Relaxed structures from a DFT study of anatase TiO2 with 1 Sc for Ti and 1 interstitial H in 8 formula units; lowest arrangement found, stress-free

They can include metastable forms, forms that only their symmetry keeps from distorting, and reference structures, such as a clean host or a free molecule. Many lattices were held, and may come from another functional. Learned potentials proposed many of the starting structures, and made any amorphous part.

A crystal, started in the anatase structure (ScTi7HO16), loosely relaxed in PBEsol with the lattice free:
{"group": "Cm", "cell": {"a": 7.557, "b": 7.651, "c": 9.632, "beta": 90.29}, "sites": [["H", "2a", 0.2939, 0.5, 0.232], ["O", "2a", 0.0206, 0.5, 0.2242], ["O", "2a", 0.227, 0.5, 0.9478], ["O", "2a", 0.2324, 0.5, 0.5376], ["O", "2a", 0.2338, 0, 0.5436], ["O", "2a", 0.2434, 0, 0.9518], ["O", "2a", 0.4247, 0.5, 0.2249], ["O", "2a", 0.4839, 0, 0.7882], ["O", "2a", 0.4839, 0.5, 0.7821], ["O", "4b", 0.2303, 0.2206, 0.294], ["O", "4b", 0.2333, 0.2502, 0.7057], ["O", "4b", 0.4822, 0.2488, 0.4614], ["O", "4b", 0.4847, 0.2398, 0.057], ["Sc", "2a", 0.4844, 0.5, 0.9979], ["Ti", "2a", 0.2334, 0, 0.749], ["Ti", "2a", 0.2355, 0.5, 0.7457], ["Ti", "2a", 0.487, 0, 0.9955], ["Ti", "4b", 0.2327, 0.2476, 0.5056], ["Ti", "4b", 0.4869, 0.2367, 0.2563]]}

A crystal, started in the anatase structure (1 H, 16 O, 1 Sc and 7 Ti atoms), loosely relaxed in PBEsol with the lattice free:
25
Lattice="3.7955 3.793 -0.0211 3.7662 -3.7638 -0.0039 0.0309 0.0212 -9.6929" pbc="T T T"
Ti 7.567 0.031 -9.677
O 3.756 -1.882 -9.311
O 3.781 1.901 -9.313
O 3.813 0.011 -7.773
O 7.536 0.034 -7.705
Ti 3.773 -1.853 -7.295
Ti 3.782 1.879 -7.321
O 1.904 1.88 -6.971
O 1.88 -1.821 -6.916
O 3.882 1.564 -5.358
O 3.713 -1.63 -5.346
Ti 1.868 -1.827 -4.893
Sc 1.905 1.831 -4.891
O 1.498 -0.076 -4.375
O 6.215 0.048 -4.442
H 7.216 0.053 -4.436
O 5.614 1.856 -2.878
O 5.604 -1.875 -2.787
Ti 1.814 -0.031 -2.385
Ti 5.623 -0.024 -2.329
O 3.72 -0.013 -2.037
O 7.522 0.003 -1.962
O 1.85 -0.031 -0.408
O 5.624 -0.003 -0.434
Ti 3.721 -0.013 -0.013

A crystal, started in the anatase structure (1 H, 16 O, 1 Sc and 7 Ti atoms), loosely relaxed in PBEsol with the lattice free:
25
Lattice="3.7882 3.8235 0.0108 3.7881 -3.8235 0.0082 -0.0236 -0.0032 -9.6454" pbc="T T T"
Ti -0.004 -0.01 -9.573
Sc 3.767 -0.012 -9.593
O 3.773 -1.983 -9.121
O 3.771 1.96 -9.118
O 3.773 3.813 -7.579
O 3.796 -0.009 -7.463
Ti 3.782 -1.944 -7.213
Ti 3.782 1.88 -7.214
O 1.886 -1.901 -6.774
O 1.883 1.88 -6.772
O 3.765 -2.101 -5.157
O 3.766 2.083 -5.158
Ti 1.947 -1.832 -4.823
Ti 1.948 1.823 -4.821
O 2.087 -0.006 -4.453
H 4.3 -0.007 -4.501
O 5.289 -0.007 -4.487
O 1.928 -1.933 -2.871
O 1.93 1.919 -2.869
Ti 1.966 -0.008 -2.372
Ti 5.767 -0.007 -2.323
O 0.019 -0.007 -2.121
O 3.796 -0.008 -2.062
O 1.825 -0.009 -0.474
O 5.769 -0.007 -0.458

A crystal, started in the anatase structure (1 H, 16 O, 1 Sc and 7 Ti atoms), loosely relaxed in PBEsol with the lattice free:
25
Lattice="3.7922 3.8041 0.0083 3.7965 -3.8083 -0.0027 -0.0071 -0.0138 -9.669" pbc="T T T"
Ti 3.771 -3.737 -9.627
O 3.775 -1.825 -9.162
O 3.773 1.942 -9.158
O 7.346 0.052 -7.588
O 4.21 0.058 -7.512
H 5.2 0.076 -7.494
Ti 3.714 -1.921 -7.168
Ti 3.689 2.033 -7.153
O 1.927 -1.661 -6.879
O 1.918 1.733 -6.867
O 3.887 -1.871 -5.257
O 3.724 2.051 -5.24
Sc 1.909 -1.815 -4.74
Ti 5.701 -1.85 -4.699
O 5.665 0.009 -4.263
O 1.955 0.133 -4.221
O 5.683 -1.83 -2.682
O 1.896 -1.83 -2.625
Ti 1.884 0.017 -2.319
Ti 5.704 0.035 -2.34
O 3.797 -3.733 -1.895
O 3.792 0.08 -1.883
O 1.889 0.076 -0.269
O 5.695 0.054 -0.317
Ti 3.783 0.087 -0.009

A crystal, started in the anatase structure (ScTi7HO16), relaxed in PBEsol with the lattice free:
{"group": "Cm", "cell": {"a": 7.581, "b": 7.603, "c": 9.681, "beta": 90.18}, "sites": [["H", "2a", 0.1915, 0.5, 0.7693], ["O", "2a", 0.0612, 0.5, 0.7725], ["O", "2a", 0.2393, 0.5, 0.0563], ["O", "2a", 0.2449, 0.5, 0.465], ["O", "2a", 0.2527, 0, 0.0534], ["O", "2a", 0.2535, 0, 0.4593], ["O", "2a", 0.4681, 0.5, 0.7818], ["O", "2a", 0.4966, 0.5, 0.2218], ["O", "2a", 0.4967, 0, 0.2145], ["O", "4b", 0.2466, 0.2502, 0.298], ["O", "4b", 0.2512, 0.2211, 0.7077], ["O", "4b", 0.4902, 0.2352, 0.9444], ["O", "4b", 0.4989, 0.2542, 0.542], ["Sc", "2a", 0.4949, 0.5, 0.0037], ["Ti", "2a", 0.2443, 0, 0.2536], ["Ti", "2a", 0.2497, 0.5, 0.2569], ["Ti", "2a", 0.4976, 0, 0.0129], ["Ti", "4b", 0.2485, 0.2476, 0.4982], ["Ti", "4b", 0.4906, 0.2585, 0.7457]]}

A crystal, started in the anatase structure (ScTi7HO16), relaxed in r2SCAN+rVV10 with the lattice free:
{"group": "Cm", "cell": {"a": 7.592, "b": 7.611, "c": 9.665, "beta": 90.18}, "sites": [["H", "2a", 0.1877, 0.5, 0.7675], ["O", "2a", 0.0595, 0.5, 0.7703], ["O", "2a", 0.2395, 0.5, 0.0562], ["O", "2a", 0.2438, 0.5, 0.4657], ["O", "2a", 0.2529, 0, 0.0532], ["O", "2a", 0.2549, 0, 0.4596], ["O", "2a", 0.4681, 0.5, 0.7816], ["O", "2a", 0.4967, 0.5, 0.2229], ["O", "2a", 0.4968, 0, 0.215], ["O", "4b", 0.2467, 0.2502, 0.2978], ["O", "4b", 0.2515, 0.2207, 0.7081], ["O", "4b", 0.4913, 0.235, 0.9447], ["O", "4b", 0.499, 0.2558, 0.5416], ["Sc", "2a", 0.4951, 0.5, 0.0038], ["Ti", "2a", 0.2443, 0, 0.2537], ["Ti", "2a", 0.2499, 0.5, 0.2572], ["Ti", "2a", 0.4977, 0, 0.0135], ["Ti", "4b", 0.2485, 0.2474, 0.4984], ["Ti", "4b", 0.491, 0.2589, 0.7457]]}

A crystal, started in the anatase structure (ScTi7HO16), relaxed in LDA with the lattice free:
{"group": "Cm", "cell": {"a": 7.511, "b": 7.537, "c": 9.594, "beta": 90.13}, "sites": [["H", "2a", 0.1983, 0.5, 0.7726], ["O", "2a", 0.0657, 0.5, 0.775], ["O", "2a", 0.2393, 0.5, 0.0557], ["O", "2a", 0.2455, 0.5, 0.4656], ["O", "2a", 0.2522, 0, 0.4591], ["O", "2a", 0.2528, 0, 0.0522], ["O", "2a", 0.4613, 0.5, 0.7809], ["O", "2a", 0.4964, 0.5, 0.2213], ["O", "2a", 0.4965, 0, 0.2144], ["O", "4b", 0.2462, 0.2502, 0.2975], ["O", "4b", 0.2501, 0.2175, 0.708], ["O", "4b", 0.49, 0.2362, 0.9445], ["O", "4b", 0.4983, 0.2528, 0.5418], ["Sc", "2a", 0.4948, 0.5, 0.0032], ["Ti", "2a", 0.2445, 0, 0.2531], ["Ti", "2a", 0.2492, 0.5, 0.2567], ["Ti", "2a", 0.4978, 0, 0.0115], ["Ti", "4b", 0.2479, 0.2474, 0.4983], ["Ti", "4b", 0.4915, 0.2577, 0.7457]]}
